Relaxed structures from a DFT study of the reaction N2H4* → NH2NH* + H* on Mo(110) precovered with 7.1 F per nm²

They can include metastable forms and reference structures, such as a clean host or a free molecule. Learned potentials proposed many of the starting structures, and made any amorphous part.

A slab (F8Mo64), relaxed in rev-vdW-DF2 with the first 32 atoms held:
72
Lattice="10.9074 0 0 -3.6358 10.2836 0 0 0 22.5" pbc="T T F"
Mo 0 0 6
Mo 2.727 0 6
Mo 5.454 0 6
Mo 8.181 0 6
Mo -0.909 2.571 6
Mo 1.818 2.571 6
Mo 4.545 2.571 6
Mo 7.272 2.571 6
Mo -1.818 5.142 6
Mo 0.909 5.142 6
Mo 3.636 5.142 6
Mo 6.363 5.142 6
Mo -2.727 7.713 6
Mo 0 7.713 6
Mo 2.727 7.713 6
Mo 5.454 7.713 6
Mo 0.909 1.285 8.226
Mo 3.636 1.285 8.226
Mo 6.363 1.285 8.226
Mo 9.089 1.285 8.226
Mo 0 3.856 8.226
Mo 2.727 3.856 8.226
Mo 5.454 3.856 8.226
Mo 8.181 3.856 8.226
Mo -0.909 6.427 8.226
Mo 1.818 6.427 8.226
Mo 4.545 6.427 8.226
Mo 7.272 6.427 8.226
Mo -1.818 8.998 8.226
Mo 0.909 8.998 8.226
Mo 3.636 8.998 8.226
Mo 6.363 8.998 8.226
Mo 0.913 5.139 10.438
Mo -0.007 7.713 10.443
Mo 2.718 7.723 10.441
Mo 2.735 0 10.509
Mo 5.424 0.005 10.486
Mo 8.169 0 10.462
Mo 1.824 2.574 10.491
Mo 4.535 2.596 10.465
Mo 7.261 2.569 10.478
Mo 9.984 2.586 10.456
Mo 3.637 5.146 10.487
Mo 9.081 5.132 10.453
Mo 6.358 5.153 10.463
Mo 5.457 7.716 10.471
Mo 8.165 7.727 10.463
Mo -3.629 10.277 10.465
Mo -0.904 6.511 12.544
Mo 9.089 1.192 12.591
Mo 0.704 1.326 12.614
Mo 5.564 3.882 12.634
Mo 1.797 6.417 12.57
Mo 7.39 6.435 12.615
Mo 3.706 8.901 12.601
Mo -1.7 8.98 12.644
Mo 3.71 1.387 12.717
Mo 6.221 1.418 12.675
Mo 0.032 3.779 12.669
Mo 2.548 3.859 12.672
Mo 8.126 4.053 12.696
Mo 4.373 6.432 12.656
Mo 0.917 9.006 12.653
Mo 6.212 9.016 12.701
F 7.815 1.772 14.129
F 2.483 9.778 14.083
F -2.924 9.948 14.075
F -0.268 9.983 14.144
F 4.853 5.067 14.223
F 6.618 7.548 14.215
F 3.075 2.62 14.303
F -1.337 4.022 14.253
